Relaxed crystal structures

TaCo4Be3 (P4/mmm), relaxed in r2SCAN:
{"group": "P4/mmm", "cell": {"a": 3.81, "c": 5.514}, "sites": [["Ta", "1a", 0, 0, 0], ["Co", "4i", 0, 0.5, 0.2735], ["Be", "1b", 0, 0, 0.5], ["Be", "1c", 0.5, 0.5, 0], ["Be", "1d", 0.5, 0.5, 0.5]]}
